Relaxed crystal structures

Sb2O3 (Iba2), relaxed in r2SCAN:
{"group": "Iba2", "cell": {"a": 5.213, "b": 12.567, "c": 5.316}, "sites": [["Sb", "8c", 0.1955, 0.1222, 0.178], ["O", "4a", 0, 0, 0.0194], ["O", "8c", 0.1027, 0.19, 0.8479]]}

BaSb2O4 (P21/m), relaxed in r2SCAN:
{"group": "P2_1/m", "cell": {"a": 10.214, "b": 4.245, "c": 7.131, "beta": 104.87}, "sites": [["Ba", "2e", 0.9931, 0.25, 0.2466], ["Sb", "2e", 0.3196, 0.25, 0.0939], ["Sb", "2e", 0.3124, 0.75, 0.4605], ["O", "2e", 0.1242, 0.75, 0.4564], ["O", "2e", 0.1318, 0.25, 0.9567], ["O", "2e", 0.2929, 0.25, 0.3663], ["O", "2e", 0.3055, 0.75, 0.1753]]}
